Relaxed structures: InAs/Al0.75Ga0.25As0.1875Sb0.8125 on AlAs0.1875Sb0.8125(110)

Each layer is strained to the substrate's lattice, and an alloy is one quasirandom cell.

Bulk InAs, strained in its (110) plane (InAs), relaxed in r2SCAN+rVV10:
{"group": "Imm2", "cell": {"a": 4.293, "b": 4.313, "c": 6.071}, "sites": [["As", "2b", 0, 0.5, 0.2497], ["In", "2a", 0, 0, 0.0003]]}

Bulk Al0.75Ga0.25As0.1875Sb0.8125, strained in its (110) plane (12 Al, 3 As, 4 Ga and 13 Sb atoms), relaxed in r2SCAN+rVV10:
32
Lattice="8.5857 0 0 0 12.142 0 0 0 8.5643" pbc="T T T"
Sb 2.133 4.584 1.125
Sb 6.453 4.586 1.126
Sb 2.131 10.604 1.124
Sb 6.454 10.601 1.13
Ga 4.294 12.105 1.094
Al 8.583 0.06 1.195
Ga 4.291 6.121 1.19
Al 0.003 6.166 1.19
Sb 4.293 1.513 3.211
As 8.584 1.518 3.212
Al 2.043 2.947 3.211
Al 6.541 2.948 3.211
As 0.006 7.608 3.214
As 4.29 7.59 3.206
Al 6.432 8.939 3.21
Ga 2.161 8.971 3.209
Al 8.583 0.058 5.231
Al 4.289 6.132 5.221
Al 0.002 6.159 5.236
Sb 2.131 4.579 5.297
Sb 6.453 4.583 5.295
Sb 2.133 10.6 5.301
Sb 6.451 10.598 5.296
Ga 4.293 12.105 5.328
Sb 0.001 1.513 7.496
Sb 4.292 1.499 7.494
Al 2.147 3.084 7.494
Al 6.438 3.085 7.493
Sb 4.295 7.574 7.501
Sb 8.584 7.582 7.494
Al 2.137 9.125 7.498
Al 6.449 9.135 7.498

A superlattice of the two layers (24 Al, 38 As, 8 Ga, 32 In and 26 Sb atoms), relaxed in r2SCAN:
128
Lattice="8.5857 0 0 0 12.142 0 0 0 34.3788" pbc="T T T"
As 2.15 4.448 1.056
As 6.434 4.448 1.056
In 4.292 5.99 1.072
In 8.585 5.973 1.086
As 2.149 10.537 1.068
As 6.434 10.537 1.071
In 4.292 12.074 1.106
In 8.584 12.064 1.079
In 2.146 2.932 3.223
In 6.438 2.932 3.222
As 4.292 7.477 3.248
In 2.144 9 3.219
In 6.44 8.999 3.221
As -0.001 1.41 3.252
As 4.292 1.413 3.274
As -0.001 7.475 3.251
As 2.145 4.446 5.383
As 6.439 4.446 5.383
In 4.292 5.97 5.413
In 8.585 5.97 5.415
As 2.145 10.512 5.383
As 6.439 10.512 5.384
In -0.001 12.039 5.414
In 4.292 12.034 5.422
In 2.145 2.934 7.544
In 6.439 2.934 7.544
In 2.145 9.003 7.544
In 6.439 9.003 7.545
As -0.001 1.408 7.576
As 4.292 1.409 7.574
As -0.001 7.479 7.574
As 4.292 7.478 7.576
As 2.145 4.449 9.702
As 6.439 4.449 9.702
In -0.001 5.973 9.741
In 4.292 5.973 9.747
As 2.145 10.514 9.703
As 6.44 10.515 9.702
In 0 12.041 9.744
In 4.292 12.037 9.732
As 0 1.405 11.916
As 4.292 1.411 11.887
In 2.145 2.932 11.851
In 6.44 2.932 11.851
As 0 7.472 11.912
As 4.292 7.475 11.922
In 2.145 9 11.855
In 6.44 9 11.854
As 2.151 4.442 14.006
As 6.434 4.441 14.007
As 2.15 10.527 13.998
As 6.435 10.527 13.997
In 0 5.955 14.082
In 4.293 5.972 14.106
In 0 12.044 14.098
In 4.293 12.054 14.058
In 2.148 9.015 16.141
In 6.439 9.021 16.142
As 4.293 1.411 16.235
In 2.151 2.959 16.171
In 6.436 2.959 16.174
As 8.585 7.497 16.236
As 0.002 1.422 16.282
As 4.294 7.483 16.289
Ga 4.294 0.05 18.287
Al 8.583 0.159 18.395
Sb 2.123 4.693 18.387
Sb 6.464 4.697 18.389
Ga 4.291 6.208 18.417
Al 0.004 6.285 18.371
Sb 2.128 10.699 18.378
Sb 6.458 10.698 18.384
As 0 1.614 20.426
Sb 4.293 1.616 20.407
As 0.007 7.707 20.423
As 4.292 7.69 20.431
Al 2.04 3.05 20.461
Al 6.546 3.052 20.462
Al 6.435 9.041 20.46
Ga 2.161 9.077 20.463
Al 4.291 6.233 22.447
Al 0.003 6.259 22.449
Ga 4.295 0.068 22.533
Al 8.583 0.159 22.451
Sb 2.133 4.68 22.548
Sb 6.454 4.683 22.546
Sb 6.453 10.699 22.545
Sb 2.133 10.704 22.554
Sb 0.002 1.616 24.715
Sb 4.293 1.602 24.708
Al 2.148 3.184 24.743
Al 6.44 3.186 24.743
Sb 4.296 7.676 24.723
Sb 8.584 7.683 24.71
Al 2.138 9.224 24.749
Al 6.449 9.236 24.749
Ga 4.294 0.069 26.876
Sb 2.132 4.682 26.942
Sb 6.455 4.685 26.943
Sb 2.131 10.707 26.94
Sb 6.455 10.705 26.947
Al 8.583 0.164 26.974
Ga 4.291 6.219 26.972
Al 0.003 6.267 26.971
Sb 4.293 1.615 28.998
As 8.584 1.624 28.984
Al 2.043 3.054 29.041
Al 6.541 3.055 29.041
As 0.006 7.713 28.988
As 4.292 7.693 28.977
Al 6.433 9.043 29.034
Ga 2.162 9.078 29.037
Al 8.581 0.152 30.981
Al 4.29 6.228 30.972
Al 0.002 6.27 31.001
Ga 4.294 0.051 31.102
Sb 2.127 4.684 31.14
Sb 6.458 4.687 31.139
Sb 2.127 10.694 31.149
Sb 6.457 10.687 31.144
Sb 0 1.621 33.208
Sb 4.292 1.616 33.239
Sb 4.293 7.696 33.208
Sb 8.584 7.697 33.246
Al 2.145 3.171 33.35
Al 6.44 3.172 33.348
Al 2.142 9.232 33.383
Al 6.443 9.237 33.383
